Relaxed surfaces of AlSb (Pm-3n)

Miller indices refer to the conventional cell with roughly a = 7.6 Å. A slab's termination, or an adsorbate's site, needn't be the most stable one. Unless it was free, the lattice is the bulk crystal's, which may come from another functional.

A (111) slab (18 Al and 18 Sb atoms), relaxed in r2SCAN+rVV10:
36
Lattice="10.728 0 0 5.364 9.2907 0 0 0 25.2292" pbc="T T F"
Sb 11.956 2.474 6.967
Sb 6.892 6.99 6.967
Sb 13.335 9.117 6.967
Al 2.147 0.124 7.69
Al 9.548 1.797 7.69
Al 4.398 7.37 7.69
Al 6.73 0.642 9.229
Al 2.554 3.141 9.229
Al 6.807 5.508 9.229
Sb 4.009 0.876 9.408
Sb 7.965 3.034 9.408
Sb 4.118 5.381 9.408
Sb 12.024 3.877 11.473
Sb 8.073 6.23 11.473
Sb 12.087 8.475 11.473
Al 9.34 3.87 11.57
Al 13.434 6.154 11.57
Al 9.409 8.557 11.57
Al 8.022 0.04 13.659
Al 1.388 2.324 13.659
Al 6.683 6.927 13.659
Sb 9.432 2.317 13.757
Sb 14.733 7.01 13.757
Sb 8.019 9.254 13.757
Sb 6.61 0.813 15.821
Sb 2.763 3.16 15.821
Sb 6.719 5.318 15.821
Al 3.921 0.686 16
Al 8.174 3.052 16
Al 3.998 5.552 16
Al 11.908 4.397 17.539
Al 8.581 6.07 17.539
Al 11.694 8.115 17.539
Sb 9.5 3.72 18.262
Sb 13.484 6.367 18.262
Sb 9.2 8.494 18.262

A (211) slab (24 Al and 24 Sb atoms), relaxed in r2SCAN+rVV10:
48
Lattice="10.728 0 0 0 13.139 0 0 0 25.1191" pbc="T T F"
Sb 6.895 5.571 6.993
Sb 3.833 12.141 6.993
Sb 8.13 1.123 7.638
Sb 2.598 7.692 7.638
Al 4.42 5.859 7.823
Al 6.308 12.428 7.823
Al 3.065 1.013 8.415
Al 7.663 7.583 8.415
Al 6.883 3.343 8.61
Al 3.845 9.912 8.61
Sb 4.187 3.376 8.838
Sb 6.541 9.946 8.838
Al 9.28 1.059 10.065
Al 1.448 7.628 10.065
Sb 1.288 1.138 10.337
Sb 9.439 7.708 10.337
Sb 8.118 3.298 10.989
Sb 2.61 9.868 10.989
Al 2.702 3.276 11.091
Al 8.025 9.846 11.091
Sb 1.367 5.502 11.701
Sb 9.361 12.072 11.701
Al 9.417 5.477 11.853
Al 1.311 12.046 11.853
Al 6.675 3.283 13.266
Al 4.053 9.852 13.266
Sb 3.997 3.257 13.418
Sb 6.731 9.827 13.418
Al 2.662 5.483 14.028
Al 8.066 12.053 14.028
Sb 7.974 5.461 14.13
Sb 2.754 12.031 14.13
Sb 6.652 1.052 14.783
Sb 4.075 7.621 14.783
Al 3.916 1.131 15.055
Al 6.812 7.7 15.055
Sb 1.177 5.383 16.281
Sb 9.551 11.952 16.281
Al 9.209 5.417 16.509
Al 1.519 11.986 16.509
Al 8.429 1.176 16.704
Al 2.299 7.746 16.704
Al 0.944 2.9 17.296
Al 9.784 9.47 17.296
Sb 2.766 1.067 17.481
Sb 7.962 7.636 17.481
Sb 9.197 3.188 18.126
Sb 1.531 9.758 18.126

A (221) slab (30 Al and 30 Sb atoms), relaxed in r2SCAN+rVV10:
60
Lattice="10.728 0 0 5.364 16.0919 0 0 0 26.923" pbc="T T F"
Sb 1.196 3.246 7.018
Sb 7.957 0.602 7.665
Al 9.531 2.693 7.838
Sb 4.034 6.759 8.126
Sb 6.892 14.708 8.232
Al 2.117 1.151 8.281
Al 15.125 15.223 8.84
Al 2.685 4.537 8.936
Al 6.397 6.397 9.062
Sb 7.978 4.288 9.305
Sb 12.055 10.282 9.339
Al 6.714 1.94 9.653
Sb 4.016 2.309 9.705
Al 2.697 8.045 10.131
Al 9.675 10.036 10.282
Sb 8.032 7.944 10.488
Al 6.805 13.92 10.811
Sb 12.071 5.819 10.873
Sb 14.852 13.773 11.033
Al 9.402 5.725 11.088
Al 13.271 11.541 11.393
Sb 8.036 11.61 11.623
Sb 4.008 9.38 12.087
Sb 6.707 1.248 12.217
Al 4.039 1.362 12.227
Al 6.681 9.398 12.308
Sb 8.041 15.218 12.79
Al 13.446 15.147 12.883
Sb 11.988 12.949 13.302
Al 12.133 4.894 13.395
Al 9.323 12.986 13.528
Sb 9.468 4.931 13.621
Al 8.01 2.733 14.04
Sb 2.687 2.662 14.133
Al 4.047 8.482 14.615
Al 1.325 0.426 14.697
Sb 9.385 0.54 14.706
Sb 6.72 8.5 14.836
Sb 2.692 6.27 15.3
Al 8.185 6.339 15.53
Al 12.054 12.154 15.835
Sb 6.604 4.107 15.89
Al 3.922 3.96 16.112
Sb 9.385 12.061 16.05
Sb 13.424 9.936 16.435
Al 11.781 7.844 16.641
Al 8.031 9.835 16.792
Sb 6.712 15.571 17.218
Al 14.742 15.94 17.27
Sb 9.401 7.598 17.584
Sb 13.478 13.592 17.618
Al 4.33 11.483 17.861
Al 8.043 13.343 17.987
Al 6.331 2.657 18.083
Al 3.247 0.637 18.642
Sb 3.835 3.172 18.691
Sb 6.694 11.121 18.797
Al 11.925 15.187 19.085
Sb 8.135 1.186 19.258
Sb 9.532 14.634 19.905

A (110) slab (12 Al and 12 Sb atoms), relaxed in r2SCAN+rVV10:
24
Lattice="7.5858 0 0 0 10.728 0 0 0 22.326" pbc="T T F"
Sb 0 1.321 6.847
Sb 3.793 4.043 6.847
Al 3.793 6.411 7.831
Al 0 9.681 7.831
Al 1.896 2.682 8.271
Al 5.689 2.682 8.271
Sb 1.896 8.046 8.729
Sb 5.689 8.046 8.729
Sb 3.793 1.323 9.641
Sb 0 4.041 9.641
Al 0 6.684 10.021
Al 3.793 9.408 10.021
Al 3.793 1.32 12.305
Al 0 4.044 12.305
Sb 0 6.687 12.685
Sb 3.793 9.405 12.685
Sb 1.896 2.682 13.597
Sb 5.689 2.682 13.597
Al 1.896 8.046 14.055
Al 5.689 8.046 14.055
Al 0 1.047 14.495
Al 3.793 4.317 14.495
Sb 3.793 6.685 15.479
Sb 0 9.407 15.479
